Relaxed surfaces of MnIrB (Cmcm)

Miller indices refer to the conventional cell with roughly a = 2.9 Å, b = 14.9 Å, c = 2.9 Å. A slab's termination, or an adsorbate's site, needn't be the most stable one. Unless it was free, the lattice is the bulk crystal's, which may come from another functional.

A (150) slab (12 B, 12 Ir and 12 Mn atoms, net moment 37.7 μB), relaxed in r2SCAN:
36
Lattice="2.9467 0 0 0 10.4715 0 0 0 25.5069" pbc="T T F"
B 2.21 10.086 7.234
Mn 2.21 1.927 7.331
Mn 0.737 8.513 7.437
Ir 2.21 6.246 7.582
B 0.737 0.266 7.755
Ir 0.737 4.042 7.791
B 2.21 7.713 9.083
Mn 2.21 9.917 9.374
Ir 0.737 1.554 9.597
Mn 0.737 6.088 9.729
B 0.737 8.401 9.871
Ir 2.21 3.774 9.972
B 2.21 5.47 11.287
Mn 2.21 7.697 11.337
Ir 0.737 9.873 11.584
Ir 2.21 1.78 11.965
B 0.737 6.235 11.989
Mn 0.737 4 12.057
B 2.21 3.369 13.518
Mn 2.21 5.604 13.45
Ir 0.737 7.824 13.542
Ir 2.21 10.203 13.923
Mn 0.737 1.907 14.17
B 0.737 4.134 14.22
Ir 0.737 5.83 15.535
B 2.21 1.203 15.636
Mn 2.21 3.516 15.778
Ir 2.21 8.05 15.91
Mn 0.737 10.159 16.133
B 0.737 1.891 16.424
Ir 2.21 5.562 17.716
B 2.21 9.338 17.752
Ir 0.737 3.358 17.925
Mn 2.21 1.091 18.069
Mn 0.737 7.677 18.176
B 0.737 9.99 18.273

A (170) slab (14 B, 14 Ir and 14 Mn atoms, net moment 44.3 μB), relaxed in r2SCAN:
42
Lattice="2.9467 0 0 0 12.9092 0 0 0 25.5714" pbc="T T F"
Ir 2.21 11.462 7.208
Mn 0.737 0.738 7.304
B 2.21 2.337 7.352
Mn 2.21 4.621 7.804
B 0.737 2.897 7.953
Ir 0.737 6.606 8.677
Ir 2.21 8.825 8.697
B 2.21 12.637 8.882
Mn 0.737 10.967 9.206
Mn 2.21 1.85 9.449
B 0.737 0.268 9.753
Ir 0.737 3.896 9.979
B 2.21 9.981 10.492
Ir 2.21 5.983 10.808
Mn 0.737 8.275 10.866
Mn 2.21 12.189 11.085
B 0.737 10.571 11.372
Ir 0.737 1.416 11.622
Ir 2.21 3.715 12.353
B 2.21 7.427 12.405
Mn 2.21 9.63 12.632
Mn 0.737 5.887 12.939
B 0.737 8.09 13.166
Ir 0.737 11.802 13.219
Ir 2.21 1.191 13.949
B 2.21 4.946 14.2
Mn 0.737 3.328 14.486
Mn 2.21 7.242 14.705
Ir 0.737 9.534 14.763
B 0.737 5.536 15.079
Ir 2.21 11.621 15.592
B 2.21 2.34 15.818
Mn 0.737 0.758 16.123
Mn 2.21 4.549 16.365
B 0.737 2.88 16.689
Ir 0.737 6.691 16.874
Ir 2.21 8.911 16.895
B 2.21 12.619 17.619
Mn 0.737 10.896 17.768
B 0.737 0.27 18.219
Mn 2.21 1.87 18.267
Ir 0.737 4.055 18.363
